Relaxed point defects in SnCaTe2 (I41/amd)

Each is one defect in a periodic cell, named by the atoms that it adds and removes. Nearby atoms may have rearranged, and its site needn't be the most stable one. Unless it was free, the lattice is the bulk crystal's, which may come from another functional.

Te in place of one Ca atom (Ca11Sn12Te25, charge -2), loosely relaxed in r2SCAN+rVV10:
48
Lattice="3.1723 -9.5168 -6.3867 3.1723 9.5168 -6.3867 9.5168 -3.1723 6.3867" pbc="T T T"
Te 6.425 0.084 -9.696
Sn 6.442 -3.092 -9.521
Ca 9.556 0.001 -9.523
Sn 6.374 3.189 -9.478
Ca 6.244 -6.664 -6.394
Te 6.975 -3.764 -6.441
Sn 9.825 -3.122 -6.402
Te 12.923 -3.089 -6.354
Te 9.453 -0.06 -6.38
Ca 12.652 0.049 -6.365
Te 6.25 3.108 -6.393
Sn 9.405 3.095 -6.44
Ca 6.283 6.235 -6.393
Sn 3.27 -9.349 -6.306
Te 5.502 -1.43 -6.347
Ca 6.322 -3.06 -3.432
Te 6.292 -6.332 -3.194
Sn 9.535 -6.348 -3.173
Te 12.642 -6.292 -3.206
Te 3.162 -3.149 -3.178
Te 9.559 -3.139 -3.196
Sn 3.244 0.034 -3.174
Sn 9.531 0.024 -3.207
Te 12.661 0.044 -3.182
Te 3.201 3.197 -3.191
Ca 6.363 3.181 -3.222
Te 9.546 3.218 -3.172
Te 6.368 6.352 -3.209
Te 9.554 -9.484 -3.13
Ca 12.787 -3.13 -3.099
Te 6.35 0.073 -3.062
Te 6.224 -3.237 -0.106
Sn 6.387 -0.014 -0.105
Te 12.667 -9.349 -0.036
Te 9.312 -6.336 0.003
Sn 12.493 -6.066 -0.005
Ca 9.302 -3.135 -0.025
Te 12.359 -2.925 0.027
Te 3.269 -0.17 0.033
Te 9.516 0.08 0.009
Sn 12.68 0.157 -0.007
Te 6.348 3.095 -0.015
Ca 9.497 3.238 0.008
Te 12.659 3.299 0.005
Te 9.516 -3.13 3.129
Ca 9.515 -6.293 3.185
Sn 6.462 -3.13 3.19
Ca 9.532 0.045 3.192

Te in place of one Ca atom (Ca11Sn12Te25, charge -4), loosely relaxed in r2SCAN+rVV10:
48
Lattice="3.1723 -9.5168 -6.3867 3.1723 9.5168 -6.3867 9.5168 -3.1723 6.3867" pbc="T T T"
Sn 6.452 -3.195 -9.57
Te 6.374 -0.01 -9.606
Ca 9.539 -0.008 -9.528
Sn 6.396 3.172 -9.483
Te 6.544 -3.888 -6.6
Sn 3.625 -2.647 -6.461
Ca 6.323 -6.796 -6.443
Te 3.178 -6.327 -6.391
Sn 9.463 -3.176 -6.425
Te 12.728 -3.106 -6.38
Te 9.498 -0.009 -6.371
Te 6.342 3.122 -6.372
Ca 6.21 6.221 -6.421
Sn 3.205 -9.409 -6.272
Te 9.525 -6.379 -6.345
Ca 12.691 0.068 -6.306
Te 5.693 -0.714 -5.794
Sn 3.647 -0.016 -3.872
Ca 6.323 -2.921 -3.561
Te 3.268 3.106 -3.287
Te 6.354 -6.322 -3.211
Te 12.7 -6.283 -3.227
Te 3.214 -3.216 -3.205
Te 9.47 -3.128 -3.247
Ca 12.733 -3.118 -3.241
Sn 9.551 0.043 -3.175
Te 12.733 0.064 -3.197
Ca 6.412 3.186 -3.194
Te 9.589 3.23 -3.175
Te 6.342 6.332 -3.21
Sn 9.57 -6.307 -3.078
Te 9.58 -9.457 -2.987
Te 6.551 0.128 -2.673
Te 11.969 -2.954 -0.284
Sn 6.334 -6.408 -0.087
Te 6.11 -3.22 -0.075
Te 12.624 3.199 -0.078
Te 9.5 -6.287 0.016
Ca 9.072 -3.096 -0.007
Sn 12.688 0.046 -0.043
Ca 9.499 3.235 0.001
Te 3.214 -0.235 0.079
Te 9.531 0.109 0.091
Sn 6.334 0.013 0.167
Te 9.488 -3.113 3.142
Ca 9.582 -6.255 3.151
Sn 6.497 -3.108 3.2
Ca 9.588 0.036 3.25

Te in place of one Ca atom (Ca11Sn12Te25, charge -1, atomic moments summing to 0.6 μB), loosely relaxed in r2SCAN+rVV10:
48
Lattice="3.1723 -9.5168 -6.3867 3.1723 9.5168 -6.3867 9.5168 -3.1723 6.3867" pbc="T T T"
Te 6.423 0.047 -9.651
Sn 6.463 -3.132 -9.566
Sn 6.366 3.16 -9.472
Te 6.952 -3.709 -6.498
Sn 9.386 3.132 -6.45
Ca 6.283 -6.642 -6.389
Te 12.884 -3.11 -6.369
Sn 9.815 -3.045 -6.41
Te 9.436 -0.034 -6.38
Ca 12.646 0.048 -6.369
Te 6.293 3.075 -6.388
Ca 6.29 6.225 -6.398
Sn 3.254 -9.41 -6.269
Te 5.411 -1.416 -6.274
Ca 6.315 -3.061 -3.425
Te 6.323 -6.325 -3.191
Sn 9.546 -6.325 -3.212
Te 12.672 -6.286 -3.178
Te 3.154 -3.167 -3.185
Te 9.553 -3.127 -3.203
Sn 3.208 0.025 -3.172
Sn 9.52 0.038 -3.207
Te 12.678 0.055 -3.181
Te 3.213 3.185 -3.195
Ca 6.374 3.18 -3.219
Te 9.546 3.226 -3.175
Te 6.397 6.35 -3.206
Ca 6.388 -9.512 -3.144
Te 9.563 -9.469 -3.128
Ca 12.769 -3.119 -3.124
Te 6.364 0.075 -3.041
Te 6.235 -3.231 -0.097
Sn 6.384 0.011 -0.094
Te 12.689 -9.385 -0.024
Te 9.365 -6.303 0
Sn 12.454 -6.239 -0.004
Ca 9.322 -3.118 -0.019
Te 12.386 -2.901 0.012
Te 3.228 -0.159 0.02
Te 9.523 0.075 0.009
Sn 12.681 0.135 -0.016
Te 6.34 3.111 -0.013
Ca 9.49 3.227 0.009
Te 12.655 3.308 -0.003
Ca 9.513 -6.278 3.188
Sn 6.448 -3.122 3.164
Te 9.527 -3.118 3.153
Ca 9.541 0.049 3.192

Te in place of one Ca atom (Ca11Sn12Te25, charge -3, atomic moments summing to 0.6 μB), relaxed in r2SCAN+rVV10:
48
Lattice="3.1723 -9.5168 -6.3867 3.1723 9.5168 -6.3867 9.5168 -3.1723 6.3867" pbc="T T T"
Sn 6.452 -3.179 -9.562
Te 6.367 -0.011 -9.596
Ca 9.535 -0.017 -9.533
Sn 6.402 3.148 -9.489
Te 6.542 -3.748 -6.541
Sn 9.502 3.102 -6.465
Ca 6.327 -6.707 -6.431
Sn 9.505 -3.162 -6.434
Te 12.742 -3.117 -6.411
Sn 3.534 -2.806 -6.414
Te 9.459 -0.024 -6.368
Te 6.344 3.167 -6.391
Ca 6.237 6.262 -6.408
Sn 3.219 -9.414 -6.277
Ca 12.672 0.063 -6.329
Te 5.47 -0.536 -5.775
Sn 3.54 -0.025 -3.665
Ca 6.322 -3.019 -3.448
Ca 12.725 -3.123 -3.294
Te 3.263 3.121 -3.27
Te 6.356 -6.339 -3.202
Te 12.7 -6.289 -3.217
Te 3.208 -3.213 -3.206
Te 9.49 -3.14 -3.24
Sn 9.598 0.026 -3.174
Te 12.739 0.064 -3.21
Ca 6.41 3.159 -3.218
Te 9.585 3.213 -3.183
Te 6.342 6.322 -3.204
Sn 9.58 -6.318 -3.105
Te 9.579 -9.471 -3.025
Te 6.556 0.058 -2.752
Te 12.091 -2.931 -0.322
Te 6.159 -3.223 -0.083
Te 12.633 3.233 -0.071
Te 12.689 -9.462 -0.013
Te 9.529 -6.293 0.001
Ca 9.151 -3.124 -0.011
Sn 12.693 0.081 -0.047
Te 6.351 3.121 0.008
Ca 9.497 3.216 -0.003
Te 3.234 -0.185 0.069
Sn 6.355 -0.014 0.133
Te 9.548 0.075 0.072
Ca 9.566 -6.262 3.148
Te 9.498 -3.118 3.139
Sn 6.486 -3.128 3.187
Ca 9.584 0.034 3.237

Ca in place of one Te atom (Ca13Sn12Te23, charge +2), relaxed in r2SCAN+rVV10:
48
Lattice="3.1723 -9.5168 -6.3867 3.1723 9.5168 -6.3867 9.5168 -3.1723 6.3867" pbc="T T T"
Ca 7.034 1.085 -10.655
Sn 6.33 -2.45 -9.598
Sn 6.178 3.625 -9.225
Te 9.468 -6.398 -6.357
Ca 6.342 -6.323 -6.419
Te 12.606 -3.25 -6.401
Te 6.317 -3.163 -6.415
Sn 9.377 -3.224 -6.443
Te 3.163 -0.036 -6.364
Te 9.472 -0.05 -6.404
Sn 9.501 3.12 -6.4
Ca 12.692 -0.055 -6.338
Ca 6.326 -0.049 -6.293
Te 6.331 3.152 -6.33
Ca 6.298 6.363 -6.307
Te 6.263 -6.519 -3.183
Sn 9.581 -6.378 -3.153
Te 12.732 -6.375 -3.169
Ca 6.35 -3.257 -3.205
Ca 12.608 -3.263 -3.186
Te 9.507 -3.23 -3.185
Te 3.278 3.141 -3.185
Te 9.539 3.123 -3.17
Ca 12.667 3.109 -3.2
Te 6.27 6.308 -3.173
Sn 9.48 6.301 -3.233
Ca 6.826 -9.687 -3.069
Te 9.777 -9.566 -3.145
Te 3.167 -3.106 -3.098
Te 6.351 -0.052 -3.145
Te 12.691 -0.084 -3.148
Sn 9.492 -0.031 -3.134
Sn 3.203 0.207 -3.137
Ca 6.395 3.135 -3.121
Sn 12.358 5.981 -0.357
Sn 12.644 -6.42 -0.058
Te 12.655 -9.538 -0.046
Te 9.518 -6.411 0.011
Te 6.281 -3.231 -0.012
Ca 9.458 -3.25 -0.047
Te 9.498 -0.082 0.013
Sn 12.582 -0.118 0.049
Sn 6.278 -0.041 0.033
Ca 9.444 3.09 0.018
Te 12.61 3.074 0.029
Te 3.085 0.003 0.155
Te 9.553 -3.218 3.149
Ca 9.689 -0.026 3.198

Ca in place of one Te atom (Ca13Sn12Te23, charge +4), relaxed in r2SCAN+rVV10:
48
Lattice="3.1723 -9.5168 -6.3867 3.1723 9.5168 -6.3867 9.5168 -3.1723 6.3867" pbc="T T T"
Ca 7.216 -1.294 -10.894
Sn 6.127 -3.597 -9.195
Te 9.412 0.013 -6.455
Te 9.471 -6.316 -6.38
Sn 9.419 -3.146 -6.431
Te 12.635 -3.115 -6.366
Te 3.164 -0.033 -6.367
Te 6.344 3.113 -6.402
Sn 9.457 3.19 -6.377
Ca 6.378 6.235 -6.444
Ca 6.324 -6.402 -6.303
Te 6.311 -3.189 -6.331
Ca 12.638 0.057 -6.328
Ca 6.314 -0.003 -6.116
Te 6.308 -6.308 -3.163
Sn 9.5 -6.296 -3.173
Te 12.702 -6.299 -3.178
Sn 3.19 -6.214 -3.165
Te 3.165 -3.231 -3.203
Ca 12.454 -3.151 -3.181
Te 9.436 -3.12 -3.22
Te 12.677 -0.046 -3.158
Ca 12.655 3.139 -3.244
Te 9.531 3.226 -3.188
Ca 6.42 3.252 -3.164
Te 6.303 6.502 -3.217
Te 9.807 -9.491 -3.114
Ca 6.887 -9.343 -3.087
Ca 6.319 -3.16 -3.11
Sn 3.213 -0.102 -3.116
Te 6.295 0.036 -3.055
Sn 9.511 0.06 -3.131
Te 3.27 3.104 -3.122
Sn 12.357 -12.348 -0.385
Te 12.638 -9.436 -0.058
Sn 12.533 -6.277 -0.068
Ca 9.472 -3.127 -0.058
Sn 12.654 0.01 -0.067
Te 12.635 3.071 -0.135
Te 9.5 -6.285 -0.01
Te 6.316 -3.152 0.042
Te 9.53 0.031 -0.012
Ca 9.473 3.197 -0.021
Te 3.14 -0.047 0.133
Sn 6.363 0.036 0.086
Sn 6.312 -3.143 3.144
Ca 9.667 0.033 3.144
Te 9.513 -3.164 3.194

Ca in place of one Te atom (Ca13Sn12Te23, charge -2), loosely relaxed in r2SCAN+rVV10:
48
Lattice="3.1723 -9.5168 -6.3867 3.1723 9.5168 -6.3867 9.5168 -3.1723 6.3867" pbc="T T T"
Ca 6.278 -0.08 -11.19
Sn 6.248 2.78 -9.478
Sn 6.187 -2.839 -9.425
Ca 9.706 -0.006 -9.354
Ca 6.303 -0.034 -6.598
Sn 9.52 -3.187 -6.419
Ca 6.305 6.35 -6.381
Te 3.212 -6.472 -6.313
Ca 6.352 -6.404 -6.345
Te 6.393 -3.209 -6.334
Te 3.163 -0.016 -6.261
Te 9.479 -0.011 -6.319
Ca 12.737 -0.016 -6.261
Te 6.394 3.145 -6.33
Te 3.179 6.429 -6.348
Sn 3.152 -3.194 -6.21
Te 12.824 -3.162 -6.247
Sn 3.214 3.245 -6.21
Ca 6.249 -3.167 -3.18
Te 9.473 -3.175 -3.233
Te 6.445 -0.012 -3.176
Ca 6.318 3.147 -3.161
Te 6.061 6.365 -3.168
Te 6.283 -6.372 -3.128
Sn 9.488 -6.374 -3.122
Te 12.56 -6.35 -3.13
Te 3.134 -3.211 -3.127
Sn 9.487 0.032 -3.124
Te 12.7 0.015 -3.105
Te 3.189 3.221 -3.096
Te 9.494 3.189 -3.102
Sn 9.27 6.349 -3.076
Te 9.606 -9.498 -3.049
Ca 12.583 -3.16 -3.033
Sn 3.178 0.042 -2.882
Sn 0.823 0.094 -1.247
Ca 9.516 -3.169 -0.184
Te 9.546 -6.362 0.043
Sn 6.306 -6.315 -0.031
Te 6.28 -3.186 -0.026
Sn 6.48 -0.012 -0.023
Te 9.632 0.035 0.041
Te 6.349 3.145 0.021
Ca 9.532 3.207 0.086
Te 3.475 -0.029 0.392
Te 8.941 -3.162 2.735
Ca 9.518 -6.292 3.235
Ca 9.603 -0.033 3.252

Ca in place of one Te atom (Ca13Sn12Te23, charge -4), relaxed in r2SCAN+rVV10:
48
Lattice="3.1723 -9.5168 -6.3867 3.1723 9.5168 -6.3867 9.5168 -3.1723 6.3867" pbc="T T T"
Sn 6.334 0.124 -12.21
Ca 9.463 0.006 -9.577
Sn 6.315 -0.325 -9.4
Sn 4.902 -2.774 -8.291
Ca 6.246 -6.106 -6.49
Sn 3.22 3.322 -6.475
Sn 9.68 -3.085 -6.365
Te 12.871 -2.986 -6.419
Ca 6.307 0.108 -6.393
Te 9.541 0.087 -6.411
Te 6.266 3.314 -6.405
Te 6.789 -3.051 -6.007
Ca 3.758 6.104 -3.845
Te 12.108 -6.112 -3.678
Te 5.971 -6.362 -3.267
Sn 9.126 -6.258 -3.327
Te 12.758 0.157 -3.259
Ca 6.467 3.191 -3.302
Te 9.683 3.314 -3.305
Te 9.531 -9.381 -3.213
Ca 12.759 -3.045 -3.164
Te 6.395 0.034 -3.194
Sn 9.742 0.138 -3.198
Te 3.289 3.161 -3.246
Te 6.642 6.357 -3.198
Te 3.319 -3.106 -3.104
Te 9.581 -3.007 -3.144
Sn 3.27 -0.041 -3.135
Ca 6.411 -3.162 -3.044
Te 12.735 3.46 -0.319
Sn 6.191 -6.295 -0.245
Te 9.284 -6.188 -0.184
Te 6.283 3.26 -0.165
Ca 9.517 3.35 -0.225
Sn 6.331 0.111 -0.074
Ca 9.555 -9.349 -0.037
Te 12.651 -9.221 -0.034
Te 6.363 -3.076 0.022
Ca 3.266 -3.04 -0.031
Ca 9.524 -2.986 0.001
Te 12.62 -2.902 0.041
Te 3.27 0.151 0.019
Te 9.563 0.186 -0.044
Sn 12.421 -6.094 0.148
Ca 9.687 -6.171 2.969
Te 9.633 -2.947 3.098
Sn 6.653 -3.055 3.248
Ca 9.629 0.343 3.207

Ca in place of one Te atom (Ca13Sn12Te23, charge +3, atomic moments summing to 0.3 μB), loosely relaxed in r2SCAN+rVV10:
48
Lattice="3.1723 -9.5168 -6.3867 3.1723 9.5168 -6.3867 9.5168 -3.1723 6.3867" pbc="T T T"
Ca 7.109 -1.176 -10.761
Sn 6.358 2.814 -9.551
Sn 6.166 -3.657 -9.245
Te 9.464 -6.303 -6.389
Te 6.321 -3.161 -6.355
Sn 9.42 -3.136 -6.432
Te 12.633 -3.092 -6.382
Te 3.159 -0.009 -6.362
Te 9.437 0.03 -6.423
Te 6.345 3.152 -6.399
Sn 9.449 3.208 -6.379
Ca 6.321 -6.381 -6.298
Ca 12.643 0.078 -6.325
Ca 6.317 0.036 -6.227
Te 6.32 -6.283 -3.155
Sn 9.52 -6.302 -3.167
Te 12.72 -6.28 -3.175
Te 3.198 -3.302 -3.21
Te 9.503 -3.128 -3.217
Ca 12.577 -3.11 -3.182
Te 12.684 -0.005 -3.152
Ca 6.412 3.242 -3.176
Te 9.542 3.224 -3.179
Te 6.275 6.511 -3.218
Te 9.77 -9.488 -3.13
Ca 6.826 -9.319 -3.073
Ca 6.346 -3.141 -3.137
Sn 3.189 -0.263 -3.145
Te 6.305 0.029 -3.116
Sn 9.5 0.041 -3.143
Te 3.249 3.067 -3.104
Sn 12.373 -12.331 -0.383
Ca 3.18 -3.232 -0.068
Ca 9.475 -3.111 -0.063
Sn 12.647 0.035 -0.053
Te 12.632 3.134 -0.086
Te 12.635 -9.422 -0.028
Te 9.504 -6.268 -0.001
Sn 12.553 -6.259 -0.012
Te 6.312 -3.14 0.027
Sn 6.323 0.04 0.04
Te 9.519 0.048 -0.009
Ca 9.469 3.214 -0.01
Te 3.101 -0.028 0.147
Sn 6.306 -3.148 3.149
Ca 9.524 -6.359 3.168
Te 9.508 -3.162 3.174
Ca 9.644 0.042 3.156

Ca in place of one Te atom (Ca13Sn12Te23, charge +1, atomic moments summing to 0.4 μB), relaxed in r2SCAN+rVV10:
48
Lattice="3.1723 -9.5168 -6.3867 3.1723 9.5168 -6.3867 9.5168 -3.1723 6.3867" pbc="T T T"
Ca 7.067 1.021 -10.629
Sn 6.312 -2.536 -9.659
Sn 6.016 3.437 -9.11
Sn 9.37 -3.223 -6.459
Ca 6.332 -6.316 -6.427
Te 12.607 -3.246 -6.41
Te 6.323 -3.143 -6.417
Te 9.477 -0.052 -6.41
Te 3.165 -0.032 -6.365
Ca 6.321 -0.003 -6.391
Sn 9.493 3.113 -6.414
Ca 6.301 6.346 -6.367
Te 9.462 -6.397 -6.349
Ca 12.702 -0.051 -6.328
Te 6.342 3.163 -6.232
Te 6.254 -6.519 -3.185
Sn 9.564 -6.37 -3.152
Te 12.711 -6.356 -3.175
Ca 6.337 -3.243 -3.222
Te 9.535 -3.226 -3.194
Ca 12.713 -3.219 -3.181
Te 6.346 -0.038 -3.169
Sn 3.219 0.127 -3.163
Te 9.544 3.131 -3.165
Ca 12.708 3.12 -3.204
Te 3.272 3.232 -3.179
Te 6.293 6.318 -3.195
Sn 9.492 6.291 -3.237
Ca 6.849 -9.684 -3.074
Te 9.792 -9.56 -3.147
Te 3.188 -3.041 -3.145
Sn 9.465 -0.035 -3.124
Te 12.583 -0.047 -3.142
Ca 6.381 3.143 -3.095
Sn 12.36 5.968 -0.357
Ca 9.471 -3.243 -0.056
Te 12.659 -9.548 -0.012
Te 9.52 -6.405 0.007
Sn 12.655 -6.414 0.025
Te 6.289 -3.231 -0.026
Te 9.5 -0.077 0.02
Sn 6.272 -0.045 0.007
Ca 9.445 3.093 0.025
Te 12.61 3.066 0.004
Sn 12.584 -0.12 0.126
Te 3.101 -0.006 0.143
Te 9.561 -3.202 3.135
Ca 9.706 -0.007 3.219

Ca in place of one Te atom (Ca13Sn12Te23, charge -1, atomic moments summing to 0.4 μB), loosely relaxed in r2SCAN+rVV10:
48
Lattice="3.1723 -9.5168 -6.3867 3.1723 9.5168 -6.3867 9.5168 -3.1723 6.3867" pbc="T T T"
Ca 6.233 -0.235 -11.145
Sn 6.281 2.684 -9.47
Sn 6.234 -3.002 -9.361
Te 3.236 -6.535 -6.355
Sn 9.55 -3.183 -6.409
Ca 6.307 0.004 -6.417
Ca 6.316 6.354 -6.382
Ca 6.369 -6.371 -6.324
Sn 3.143 -3.194 -6.253
Te 6.403 -3.178 -6.329
Te 3.156 -0.025 -6.282
Te 9.487 -0.005 -6.319
Ca 12.753 -0.021 -6.274
Sn 3.207 3.213 -6.277
Te 6.391 3.162 -6.342
Te 12.831 -3.171 -6.242
Ca 6.242 -3.164 -3.161
Te 9.441 -3.17 -3.238
Te 6.423 -0.002 -3.154
Ca 6.326 3.161 -3.164
Te 6.079 6.383 -3.175
Te 9.612 -9.488 -3.062
Te 6.289 -6.354 -3.127
Sn 9.48 -6.377 -3.137
Te 12.572 -6.293 -3.141
Te 3.129 -3.082 -3.137
Sn 9.489 0.031 -3.127
Te 12.715 0.028 -3.118
Te 9.495 3.197 -3.121
Te 3.19 3.296 -3.113
Sn 9.291 6.348 -3.085
Ca 6.554 -9.484 -2.972
Ca 12.508 -3.105 -3.033
Sn 3.147 -0.002 -2.887
Sn 0.783 0.01 -1.184
Ca 9.502 -3.178 -0.178
Te 9.545 -6.371 0.018
Sn 6.308 -6.315 -0.022
Te 6.282 -3.177 -0.015
Sn 6.481 -0.005 0.025
Te 9.633 0.027 0.032
Te 6.354 3.158 0.013
Te 12.7 3.228 -0.027
Ca 9.525 3.198 0.06
Te 3.473 -0.007 0.38
Te 8.96 -3.126 2.762
Ca 9.506 -6.3 3.187
Ca 9.583 0.026 3.231

Ca in place of one Te atom (Ca13Sn12Te23, charge -3, atomic moments summing to 0.5 μB), relaxed in r2SCAN+rVV10:
48
Lattice="3.1723 -9.5168 -6.3867 3.1723 9.5168 -6.3867 9.5168 -3.1723 6.3867" pbc="T T T"
Sn 6.354 0.148 -12.366
Sn 6.371 -0.065 -9.517
Sn 4.867 -2.223 -8.357
Ca 6.285 -6.235 -6.409
Sn 9.632 -3.106 -6.356
Te 12.836 -3 -6.431
Ca 6.345 0.14 -6.398
Te 9.552 0.069 -6.407
Te 6.334 3.29 -6.39
Te 6.709 -3.143 -6.113
Ca 3.707 6.182 -3.761
Te 12.23 -6.213 -3.682
Sn 9.215 -6.26 -3.272
Ca 6.418 3.198 -3.272
Te 9.63 3.3 -3.308
Ca 6.347 -9.496 -3.187
Te 9.54 -9.4 -3.201
Te 6.077 -6.351 -3.239
Te 9.567 -3.042 -3.152
Ca 12.701 -2.937 -3.216
Te 6.366 0.034 -3.21
Sn 9.704 0.129 -3.212
Te 12.728 0.179 -3.241
Te 3.218 3.258 -3.183
Te 6.612 6.364 -3.193
Ca 6.388 -3.152 -3.102
Te 3.257 -3.065 -3.108
Sn 3.224 -0.031 -3.15
Te 12.722 3.404 -0.269
Sn 6.203 -6.288 -0.182
Ca 9.517 3.33 -0.242
Te 12.688 -9.302 -0.052
Te 9.479 -6.206 -0.123
Sn 6.312 0.09 -0.091
Sn 12.687 0.121 -0.054
Te 9.581 0.151 -0.053
Te 6.297 3.239 -0.13
Ca 9.576 -9.368 -0.021
Ca 3.254 -3.081 -0.03
Te 6.364 -3.095 -0.015
Ca 9.528 -3.012 -0.007
Te 3.266 0.09 0.032
Te 12.627 -2.929 0.089
Sn 12.56 -6.23 0.163
Ca 9.625 -6.178 3.031
Te 9.605 -2.987 3.087
Sn 6.602 -3.06 3.221
Ca 9.563 0.207 3.177

Te in place of one Sn atom (Ca32Sn31Te65, charge +2), relaxed in r2SCAN+rVV10:
128
Lattice="12.6891 12.6891 0 -12.6891 12.6891 0 0 12.6891 12.7734" pbc="T T T"
Te -0.014 3.163 0.01
Ca 3.182 3.193 0.004
Te -3.169 6.347 0.007
Te 3.171 6.344 0.007
Sn -0.03 6.377 0.035
Te -6.348 9.52 0.005
Te -0.008 9.499 0.004
Te 6.331 9.522 0.007
Ca 9.49 9.491 0.001
Te -9.503 12.691 0.017
Sn -6.349 12.692 0.045
Te -3.187 12.688 0.014
Sn -0.03 12.697 0.037
Te 3.206 12.687 0.015
Sn 6.304 12.697 0.042
Te 9.504 12.689 0.026
Te -6.349 15.854 0.005
Te -0.008 15.874 0.005
Ca 3.173 15.873 0
Te 6.331 15.855 0.008
Ca 9.487 15.887 0
Sn -6.373 19.038 0.039
Te -3.168 19.031 0.005
Sn -0.026 19.011 0.035
Te 3.173 19.033 0.006
Sn 6.316 19.039 0.039
Te -0.014 22.215 0.009
Ca 3.181 22.186 0.003
Te -0.037 25.386 0.104
Te 0.012 25.376 3.058
Sn 0.029 3.222 3.171
Ca -3.178 6.343 3.188
Te 0.009 6.339 3.169
Sn -6.311 9.502 3.16
Te -3.161 9.517 3.183
Sn 0.031 9.514 3.155
Te 3.168 9.518 3.183
Ca -9.462 12.686 3.196
Te -6.318 12.689 3.179
Ca -3.169 12.688 3.204
Te 0.012 12.686 3.164
Ca 3.19 12.688 3.207
Te 6.341 12.689 3.175
Ca 9.485 12.688 3.204
Te -9.517 15.858 3.184
Sn -6.31 15.867 3.161
Te -3.161 15.858 3.183
Sn 0.032 15.857 3.155
Te 3.168 15.859 3.185
Sn 6.371 15.868 3.161
Te 9.519 15.857 3.182
Ca -9.496 19.032 3.188
Te -6.335 19.033 3.184
Ca -3.178 19.032 3.187
Te 0.009 19.035 3.168
Ca 3.193 19.033 3.189
Te 6.354 19.033 3.184
Sn 0.028 22.15 3.165
Sn -6.32 22.19 3.159
Te -3.171 22.207 3.183
Te 3.172 22.207 3.186
Te 0.004 9.529 6.396
Te -3.164 12.688 6.419
Ca -0.004 12.688 6.383
Te 3.149 12.687 6.415
Ca 6.331 12.689 6.394
Te 0.004 15.848 6.395
Te -6.342 15.858 6.395
Sn -3.2 15.878 6.436
Sn 3.156 15.871 6.44
Te 6.347 15.861 6.393
Sn 9.484 15.878 6.432
Te -9.527 19.033 6.392
Ca -6.35 19.032 6.39
Te -3.176 19.032 6.389
Ca -0.006 19.032 6.396
Te 3.162 19.03 6.391
Ca 6.34 19.035 6.391
Te 9.514 19.035 6.391
Sn -9.531 22.201 6.438
Te -6.341 22.207 6.392
Sn -3.203 22.197 6.432
Te 0.003 22.22 6.371
Sn 3.16 22.193 6.435
Te 6.347 22.209 6.393
Sn 9.489 22.197 6.435
Te -3.171 25.377 6.382
Ca -0.008 25.378 6.442
Te 3.153 25.376 6.376
Ca 6.343 25.378 6.39
Te 0.003 28.536 6.372
Sn 3.161 28.567 6.434
Ca -0.006 31.723 6.397
Sn -3.191 12.684 9.508
Sn 3.228 12.683 9.518
Sn -9.489 19.024 9.529
Sn -3.154 19.034 9.526
Sn 3.2 19.033 9.53
Sn 9.536 19.025 9.526
Sn -3.149 25.374 9.496
Sn 3.188 25.373 9.493
Ca -6.339 15.866 9.577
Te -3.162 15.863 9.571
Ca 0.005 15.878 9.571
Te 3.176 15.861 9.578
Ca 6.35 15.864 9.575
Te -6.347 19.036 9.571
Te -0.003 19.038 9.575
Te 6.343 19.03 9.572
Te -9.513 22.205 9.576
Ca -6.339 22.203 9.574
Te -3.163 22.21 9.561
Ca 0.005 22.199 9.569
Te 3.177 22.21 9.564
Ca 6.348 22.2 9.575
Te 9.525 22.206 9.573
Te -6.335 25.378 9.582
Te -0.005 25.378 9.581
Te 6.329 25.377 9.572
Te -3.162 28.548 9.562
Te 3.178 28.546 9.565
Ca 0.006 28.555 9.571
Te -0.002 31.715 9.574
Ca 0.005 34.875 9.569
Te -0.005 12.687 9.729
Ca -3.184 22.193 12.77
Ca 3.172 22.191 12.77
Ca -3.184 28.561 12.771
